Relaxed surfaces of Ba4Sb2Pd (I-42d)

Miller indices refer to the conventional cell with roughly a = 10.2 Å, c = 10.3 Å. A slab's termination, or an adsorbate's site, needn't be the most stable one. Unless it was free, the lattice is the bulk crystal's, which may come from another functional.

A (100) slab (24 Ba, 6 Pd and 12 Sb atoms), relaxed in r2SCAN+rVV10:
42
Lattice="10.2344 0 0 0 10.2951 0 0 0 31.1517" pbc="T T F"
Pd 4.616 2.747 8.429
Ba 1.74 3.565 8.553
Ba 3.89 9.96 8.615
Sb 2.518 6.79 9.222
Ba 5.674 5.602 9.61
Ba 9.556 7.196 10.088
Sb 8.899 3.942 10.359
Sb 6.579 8.962 10.377
Ba 5.856 2.065 11.142
Ba 9.396 0.71 11.304
Sb 2.498 1.288 11.579
Ba 3.265 8.336 12.236
Ba 1.974 4.614 12.284
Pd 5.114 5.128 13.021
Pd 0.01 7.765 13.13
Ba 8.375 4.615 13.726
Ba 6.981 8.268 13.745
Sb 7.683 1.299 14.334
Ba 0.758 0.537 14.909
Ba 4.381 2.036 14.894
Sb 1.288 3.861 15.576
Sb 3.863 9.008 15.576
Ba 0.758 7.184 16.243
Ba 4.381 5.685 16.257
Sb 7.683 6.423 16.818
Ba 8.375 3.106 17.426
Ba 6.981 9.749 17.407
Pd 0.01 10.252 18.022
Pd 5.114 2.593 18.131
Ba 1.974 3.108 18.868
Ba 3.265 9.68 18.915
Sb 2.498 6.433 19.572
Ba 9.396 7.011 19.848
Ba 5.856 5.657 20.01
Sb 8.899 3.78 20.793
Sb 6.579 9.055 20.775
Ba 9.556 0.525 21.064
Ba 5.674 2.119 21.542
Sb 2.518 0.932 21.929
Ba 3.89 8.057 22.536
Ba 1.74 4.157 22.599
Pd 4.616 4.974 22.723

A (100) slab (24 Ba, 6 Pd and 12 Sb atoms), relaxed in r2SCAN+rVV10 with the first 17 atoms held:
42
Lattice="10.2344 0 0 0 10.2951 0 0 0 30.5451" pbc="T T F"
Sb 2.559 6.434 12.411
Ba 5.856 5.691 13.017
Ba 9.495 7.178 13.017
Sb 8.964 3.861 13.699
Sb 6.387 9.008 13.699
Ba 9.495 0.543 14.381
Ba 5.856 2.031 14.381
Sb 2.559 1.287 14.987
Ba 1.877 4.605 15.519
Ba 3.24 8.264 15.519
Pd 5.117 5.148 16.258
Pd 0 7.721 16.258
Ba 8.358 4.605 16.997
Ba 6.994 8.264 16.997
Sb 7.676 1.287 17.528
Ba 0.739 0.543 18.134
Ba 4.378 2.031 18.134
Ba 0.609 0.571 8.139
Ba 4.508 2.003 8.139
Sb 1.619 3.703 8.504
Sb 3.498 9.166 8.504
Ba 4.384 5.967 9.302
Ba 0.733 6.902 9.302
Sb 7.676 6.434 9.925
Ba 8.435 3.225 10.42
Ba 6.917 9.644 10.42
Pd 10.047 0.121 11.009
Pd 5.305 2.453 11.009
Ba 1.908 3.108 11.911
Ba 3.209 9.761 11.911
Sb 1.289 3.867 18.812
Sb 3.828 9.002 18.812
Ba 4.417 5.743 19.673
Ba 0.7 7.125 19.673
Sb 7.676 6.434 19.882
Ba 8.366 3.168 20.655
Ba 6.985 9.701 20.655
Pd 0.054 0.597 21.163
Pd 5.063 1.977 21.163
Ba 2.288 3.202 22.018
Ba 2.829 9.667 22.018
Sb 2.559 6.434 22.497

A (112) slab (24 Ba, 6 Pd and 12 Sb atoms), relaxed in r2SCAN+rVV10 with the first 18 atoms held:
42
Lattice="8.8808 0 0 0 14.4737 0 0 0 28.1049" pbc="T T F"
Ba 5.521 1.769 11.816
Ba 1.081 9.087 11.816
Ba 4.04 11.66 12.095
Ba 8.481 13.669 12.095
Ba 2.392 5.387 12.748
Ba 6.832 5.468 12.748
Sb 8.814 2.707 13.245
Sb 4.374 8.148 13.245
Ba 2.614 0.804 14.239
Ba 7.055 10.051 14.239
Sb 1.418 11.766 14.301
Sb 5.859 13.563 14.301
Pd 4.37 3.618 14.822
Pd 8.811 7.237 14.822
Ba 6.978 1.85 16.01
Ba 2.538 9.006 16.01
Ba 1.057 4.423 16.289
Ba 5.497 6.432 16.289
Ba 6.836 3.986 8.111
Ba 2.396 6.87 8.111
Ba 0.681 12.391 8.758
Ba 5.122 12.937 8.758
Sb 7.582 0.784 8.874
Sb 3.142 10.071 8.874
Sb 4.289 4.723 9.962
Sb 8.729 6.132 9.962
Ba 1.378 2.605 10.086
Ba 5.819 8.25 10.086
Pd 7.301 11.115 10.649
Pd 2.861 14.214 10.649
Ba 8.338 12.589 17.201
Ba 3.898 12.74 17.201
Sb 1.58 1.017 17.467
Sb 6.02 9.839 17.467
Sb 7.28 4.546 18.436
Sb 2.839 6.309 18.436
Pd 6.092 0.303 18.582
Pd 1.651 10.552 18.582
Ba 4.17 3.054 18.655
Ba 8.61 7.802 18.655
Ba 8.322 1.761 19.878
Ba 3.881 9.094 19.878

A (211) slab (24 Ba, 6 Pd and 12 Sb atoms), relaxed in r2SCAN+rVV10 with the first 16 atoms held:
42
Lattice="8.8808 0 0 0.0701 14.5165 0 0 0 28.3238" pbc="T T F"
Ba 1.756 5.308 12.059
Ba 6.273 7.364 12.082
Ba 7.946 13.572 12.593
Ba 3.505 13.613 12.663
Pd 1.457 1.775 13.163
Sb 5.936 10.855 13.166
Ba 7.73 3.688 14.103
Sb 4.437 5.395 14.204
Pd 8.881 7.216 14.208
Ba 3.314 8.889 14.174
Sb 5.894 0.863 14.738
Sb 1.495 11.75 14.723
Ba 3.213 2.673 15.892
Ba 7.754 9.891 15.916
Ba 4.74 12.552 16.242
Ba 0.306 0.092 16.265
Ba 3.839 0.495 8.242
Ba 5.035 6.061 8.625
Ba 0.545 6.471 8.609
Sb 2.685 3.616 8.88
Pd 7.106 8.485 9.27
Sb 1.705 12.972 9.822
Ba 0.091 1.615 9.938
Ba 4.831 10.881 9.878
Pd 5.851 14.418 10.382
Sb 2.981 8.064 10.519
Sb 7.395 4.526 10.607
Ba 0.327 10.101 11.237
Ba 4.684 2.672 11.682
Ba 6.425 6.322 16.792
Ba 2.14 6.381 17.223
Pd 4.403 9.31 17.227
Sb 8.878 3.527 17.588
Pd 3.033 0.024 18.042
Ba 6.102 1.396 18.253
Ba 1.618 11.125 18.359
Sb 7.46 12.679 18.537
Sb 8.662 8.164 18.993
Sb 4.493 4.423 19.128
Ba 5.977 9.937 19.713
Ba 2.114 2.134 19.812
Ba 7.611 5.23 20.239

A (001) slab (16 Ba, 4 Pd and 8 Sb atoms), relaxed in r2SCAN+rVV10 with the first 12 atoms held:
28
Lattice="10.2344 0 0 0 10.2344 0 0 0 26.0951" pbc="T T F"
Ba 4.378 1.877 11.218
Ba 5.856 8.358 11.218
Pd 5.117 5.117 11.761
Ba 8.358 4.378 12.304
Ba 1.877 5.856 12.304
Sb 1.27 2.559 13.048
Sb 8.964 7.676 13.048
Ba 8.358 0.739 13.791
Ba 1.877 9.495 13.791
Pd 5.117 0 14.334
Ba 4.378 3.24 14.877
Ba 5.856 6.994 14.877
Ba 8.217 3.424 7.929
Ba 3.211 6.056 8.541
Sb 6.39 5.556 9.382
Pd 0.48 4.77 9.453
Ba 9.37 7.844 9.667
Ba 0.743 1.585 9.933
Sb 7.714 0.927 10.136
Sb 2.512 8.908 10.246
Sb 7.722 3.791 15.849
Sb 2.521 6.045 15.959
Ba 9.491 6.702 16.162
Ba 0.864 2.727 16.428
Pd 9.755 9.887 16.643
Sb 3.845 0.439 16.713
Ba 7.023 0.939 17.554
Ba 2.018 8.542 18.166

A (101) slab (32 Ba, 8 Pd and 16 Sb atoms), relaxed in r2SCAN+rVV10 with the first 26 atoms held:
56
Lattice="8.8808 0 0 2.9136 16.7292 0 0 0 30.3164" pbc="T T F"
Ba 7.055 2.192 12.336
Ba 4.071 10.556 12.336
Sb 4.374 0.047 12.43
Sb 10.271 8.412 12.43
Ba 3.849 5.844 13.344
Ba 9.746 14.209 13.344
Ba 8.289 5.774 13.385
Ba 5.306 14.139 13.385
Pd 8.811 0.049 14.251
Pd 5.827 8.414 14.251
Ba 2.538 2.176 14.392
Ba 8.435 10.54 14.392
Sb 5.831 3.705 15.158
Sb 2.847 12.069 15.158
Ba 5.497 0.089 15.924
Ba 2.513 8.454 15.924
Pd 1.387 5.283 16.065
Pd 7.284 13.648 16.065
Ba 6.954 6.715 16.932
Ba 3.97 15.08 16.932
Ba 8.511 2.557 16.972
Ba 5.528 10.921 16.972
Sb 2.875 1.104 17.886
Sb 8.772 9.468 17.886
Ba 3.994 4.349 17.981
Ba 9.892 12.714 17.981
Sb 8.867 7.764 7.967
Ba 8.203 4.476 8.6
Ba 5.309 12.089 8.742
Pd 7.132 1.208 9.37
Pd 4.191 9.552 9.364
Ba 10.058 10.577 9.604
Ba 2.71 6.779 9.655
Ba 8.834 15.119 9.736
Ba 4.223 2.471 9.828
Ba 6.976 8.418 10.631
Sb 2.941 13.658 10.568
Sb 5.803 5.18 10.754
Ba 0.934 0.191 10.9
Sb 1.406 3.684 11.352
Sb 7.406 12.172 11.386
Sb 4.336 7.926 18.949
Sb 10.253 16.35 18.918
Ba 7.018 14.648 19.31
Sb 7.307 4.179 19.612
Sb 4.273 12.69 19.694
Ba 9.969 6.365 19.842
Ba 5.206 1.782 20.508
Ba 0.879 2.018 20.59
Ba 6.728 10.153 20.629
Ba 2.01 9.986 20.703
Pd 8.8 12.608 20.935
Pd 3.152 3.984 21.021
Ba 11.027 14.356 21.532
Ba 5.689 6.236 21.724
Sb 8.561 7.992 22.37

A (213) slab (32 Ba, 8 Pd and 16 Sb atoms), relaxed in r2SCAN+rVV10 with the first 27 atoms held:
56
Lattice="8.8808 0 0 -2.9836 22.112 0 0 0 28.3849" pbc="T T F"
Ba 2.614 17.277 12.065
Pd 4.37 20.151 12.103
Ba 5.521 3.554 12.248
Sb 4.374 10.088 12.441
Ba 2.392 7.283 12.477
Ba 6.832 7.363 12.462
Sb 5.859 15.605 12.451
Sb 1.418 13.841 12.792
Ba 8.481 1.08 13.01
Ba 7.055 12.145 13.056
Ba 1.057 21.219 13.391
Sb -0.067 4.746 13.473
Ba -1.903 18.64 13.605
Pd -0.07 9.493 14.162
Ba 2.614 3.066 14.81
Pd 4.37 5.94 14.849
Ba 2.538 11.455 14.994
Sb 5.859 1.394 15.197
Ba -0.592 15.184 15.223
Ba 3.849 15.264 15.207
Sb 1.39 17.989 15.187
Sb -1.565 21.742 15.537
Ba 5.497 8.981 15.756
Ba 4.071 20.046 15.802
Ba 1.057 7.008 16.137
Sb 5.831 12.647 16.219
Ba 6.978 4.429 16.351
Ba 6.86 5.014 8.288
Ba 5.759 9.216 9.324
Sb 7.597 1.949 9.619
Sb -0.092 7.539 9.635
Pd 7.104 12.132 9.941
Ba 2.075 21.789 9.858
Ba -2.406 21.115 9.985
Sb 4.394 6.011 10.124
Ba 1.396 4.13 10.321
Ba -0.614 15.314 10.307
Sb 0.13 18.939 10.513
Ba 4.203 13.192 10.843
Ba 0.841 10.553 11.006
Pd 2.828 1.295 11.508
Pd 5.81 17.46 16.497
Pd 1.766 13.888 17.332
Ba -0.504 19.3 17.627
Ba -0.361 10.823 17.727
Sb 2.774 9.343 17.859
Ba 8.045 1.038 18.024
Sb 1.477 3.812 17.994
Ba 3.932 1.213 18.078
Sb 7.27 7.587 18.237
Ba 3.186 17.228 18.282
Ba 4.122 6.107 18.546
Ba 3.821 12.323 18.801
Sb 2.641 20.432 18.919
Pd 6.016 3.413 19.125
Ba -0.623 5.11 20.183

A (310) slab (32 Ba, 8 Pd and 16 Sb atoms), relaxed in r2SCAN+rVV10 with the first 23 atoms held:
56
Lattice="10.2951 0 0 -5.1475 16.1821 0 0 0 27.9308" pbc="T T F"
Pd 5.148 12.946 11.532
Ba -0.543 8.199 11.928
Sb 6.434 8.487 12.743
Sb 3.861 4.447 12.755
Ba 2.031 14.492 12.827
Ba 0.543 3.632 13.043
Ba -2.031 11.651 13.079
Pd 7.721 1.618 13.151
Ba 3.117 7.767 13.222
Ba -4.605 15.786 13.258
Ba 7.178 4.926 13.474
Sb -1.287 14.971 13.546
Sb 1.287 10.932 13.558
Ba 4.605 11.22 14.373
Pd 0 6.473 14.769
Ba 4.605 1.726 15.165
Sb 1.287 2.014 15.98
Sb 3.861 14.156 15.991
Ba 7.178 8.02 16.063
Ba 3.117 5.178 16.316
Ba 0.543 13.342 16.279
Pd -2.574 11.327 16.387
Ba 8.264 1.295 16.458
Ba 0.212 8.004 8.178
Pd 5.323 3.407 8.887
Ba 4.73 14.53 8.925
Sb -1.422 10.711 9.406
Ba 2.339 4.183 9.501
Sb 1.56 15.033 9.471
Ba 8.208 2.143 9.813
Pd 2.738 8.336 9.862
Ba 5.863 6.079 9.994
Ba -1.702 14.201 10.029
Sb 1.27 0.977 10.101
Sb -0.934 5.405 10.061
Ba 5.623 10.226 10.06
Ba 1.776 11.466 10.214
Ba 4.684 1.457 11.207
Ba 0.514 9.342 16.499
Sb 6.476 4.456 16.701
Ba -3.084 14.716 16.771
Sb 3.868 8.466 16.893
Pd 0.066 16.132 17.684
Ba -0.586 4.758 18.037
Ba 4.758 11.571 18.255
Sb -1.51 7.965 19.148
Sb 1.506 11.574 19.174
Ba 5.359 2.457 19.297
Ba 5.656 6.503 19.314
Pd 2.908 4.882 19.408
Ba 1.437 1.369 19.626
Ba 2.942 14.815 19.656
Ba -1.739 11.42 19.781
Sb 8.55 2.081 19.898
Ba 1.745 8.201 19.961
Sb -3.93 14.109 19.989

A (103) slab (64 Ba, 16 Pd and 32 Sb atoms), relaxed in r2SCAN+rVV10 with the first 50 atoms held:
112
Lattice="16.9811 0 0 -6.1683 19.5174 0 0 0 28.8146" pbc="T T F"
Pd 10.088 3.188 12.374
Sb 5.449 4.405 12.377
Ba -1.96 8.146 12.437
Pd 7.003 12.947 12.374
Sb 2.364 14.164 12.377
Ba -5.044 17.904 12.437
Ba 11.897 0.361 12.654
Ba 1.83 5.17 12.672
Ba 8.813 10.12 12.654
Ba -1.254 14.929 12.672
Sb 11.631 7.711 12.78
Sb 8.547 17.469 12.78
Ba 7.216 1.505 12.889
Ba 15.638 1.544 12.907
Ba 4.132 11.264 12.889
Ba 12.554 11.302 12.907
Ba 8.607 6.119 13.124
Ba 5.523 15.877 13.124
Pd -1.487 4.897 13.187
Sb 1.61 8.559 13.184
Pd -4.571 14.655 13.187
Sb -1.474 18.318 13.184
Ba 3.377 1.843 14.082
Ba 0.293 11.601 14.082
Sb 6.24 8.671 14.407
Sb 3.156 18.43 14.407
Ba 12.506 4.728 14.732
Ba 9.422 14.486 14.732
Pd 0.835 0.264 15.627
Sb 13.177 1.481 15.63
Pd -2.249 10.023 15.627
Sb 10.093 11.24 15.63
Ba 5.769 5.222 15.691
Ba 2.685 14.98 15.691
Ba 9.558 2.246 15.925
Ba -0.44 7.196 15.907
Ba 6.474 12.004 15.925
Ba -3.524 16.955 15.907
Sb 2.379 4.786 16.034
Sb -0.705 14.545 16.034
Ba 11.861 8.34 16.143
Ba 8.777 18.099 16.143
Ba 3.301 8.378 16.161
Ba 0.217 18.137 16.161
Pd 6.242 1.973 16.441
Ba -0.645 3.195 16.377
Sb 9.339 5.635 16.438
Pd 3.157 11.731 16.441
Ba -3.729 12.953 16.377
Sb 6.254 15.393 16.438
Sb 7.556 14.459 8.146
Ba -3.105 10.355 8.407
Ba -0.057 0.627 8.467
Ba 7.349 11.201 8.913
Ba 10.428 0.638 8.977
Sb 14.419 7.185 9.115
Sb -5.396 17.095 9.16
Sb 7.015 1.106 9.385
Sb 3.849 10.795 9.439
Ba 7.877 17.597 9.385
Ba 4.125 3.345 9.514
Ba 10.896 8.081 9.542
Ba 1.037 13.048 9.544
Sb 13.86 1.721 9.721
Ba -0.535 4.528 9.652
Pd 2.276 5.918 9.697
Ba 4.707 14.226 9.657
Pd -0.791 15.685 9.714
Ba -2.054 18.5 9.735
Ba 1.044 8.791 9.792
Sb 10.945 11.414 9.794
Ba -3.669 14.279 9.773
Ba 8.071 4.256 10.052
Pd 8.009 7.52 10.3
Pd 4.766 17.645 10.394
Ba 9.508 14.433 10.805
Ba 12.783 4.738 10.995
Sb -1.475 11.491 11.047
Sb 1.597 1.821 11.083
Ba 4.838 7.711 11.235
Ba 1.667 17.418 11.341
Ba 4.941 18.451 17.469
Ba 7.957 8.703 17.579
Sb 10.928 15.514 17.744
Ba 3.135 1.686 17.826
Sb 13.979 5.634 17.756
Ba 0.252 11.518 18.01
Pd 2.293 16.863 18.425
Pd 5.44 6.708 18.51
Ba 7.286 4.003 18.759
Ba 13.518 1.992 19.049
Sb 0.8 8.209 19.008
Ba -2.773 9.208 19.041
Pd 11.053 8.668 19.106
Ba 10.455 11.731 19.053
Sb -2.158 18.136 19.115
Pd 7.973 18.484 19.113
Ba 4.305 14.127 19.184
Ba -5.903 18.921 19.163
Ba 2.762 5.514 19.276
Ba 11.023 5.545 19.312
Ba 7.992 15.224 19.26
Sb 9.968 2.029 19.427
Sb 6.967 11.797 19.374
Ba -0.234 15.035 19.423
Sb 0.355 2.76 19.693
Sb -2.946 12.493 19.658
Ba 1.262 19.205 19.847
Ba 3.886 10.118 19.878
Ba -1 5.675 20.391
Ba -4.032 15.456 20.368
Sb 1.842 12.652 20.665

A (301) slab (32 Ba, 8 Pd and 16 Sb atoms), relaxed in r2SCAN+rVV10 with the first 24 atoms held:
56
Lattice="10.2344 0 0 5.1172 16.2684 0 0 0 27.8895" pbc="T T F"
Sb 6.387 7.746 11.48
Ba 1.877 2.994 11.822
Pd 5.117 3.277 12.695
Ba 9.495 9.269 12.703
Sb 12.793 15.481 12.686
Ba 3.24 6.468 12.973
Ba 5.856 14.584 13.028
Sb 8.964 12.632 13.099
Ba 8.358 2.529 13.225
Ba 5.856 10.681 13.171
Pd 10.234 5.72 13.504
Sb 12.793 9.784 13.513
Ba 9.495 15.996 13.496
Ba 6.994 6.003 14.377
Sb 1.27 1.25 14.719
Ba 12.111 12.766 15.061
Ba 4.378 2.773 15.941
Sb 7.676 8.985 15.924
Pd 5.117 13.049 15.933
Ba 13.475 16.24 16.212
Sb 3.847 6.137 16.338
Ba 10.974 8.088 16.266
Ba 10.974 4.185 16.409
Ba 8.358 12.301 16.464
Ba 1.386 2.805 7.996
Sb 11.581 14.053 8.295
Ba 7.268 9.814 9.077
Sb 2.584 5.626 9.431
Ba 14.494 15.407 9.443
Ba 8.533 13.323 9.615
Sb 8.752 2.886 9.698
Pd 10.093 9.867 9.717
Ba 5.892 0.657 9.868
Ba 3.126 9.039 9.952
Sb 2.439 0.211 10.093
Ba 5.757 4.715 10.081
Pd 5.412 11.96 10.234
Ba 9.632 6.219 10.384
Ba 12.042 12.456 11.194
Ba 4.43 9.549 16.75
Pd 10.227 15.579 16.797
Sb 7.662 3.304 16.861
Sb 11.657 10.878 18.086
Ba 6.918 15.916 18.057
Ba 6.809 6.415 18.236
Pd 10.011 6.274 18.797
Sb 2.731 2.883 19.144
Ba 5.828 1.41 19.155
Ba 4.536 12.473 19.359
Ba 8.545 9.694 19.5
Ba 2.779 6.407 19.569
Pd 5.351 8.682 19.606
Ba 10.954 13.759 19.564
Sb 13.829 15.847 19.635
Sb 7.763 12.999 19.76
Ba 9.724 2.93 19.902
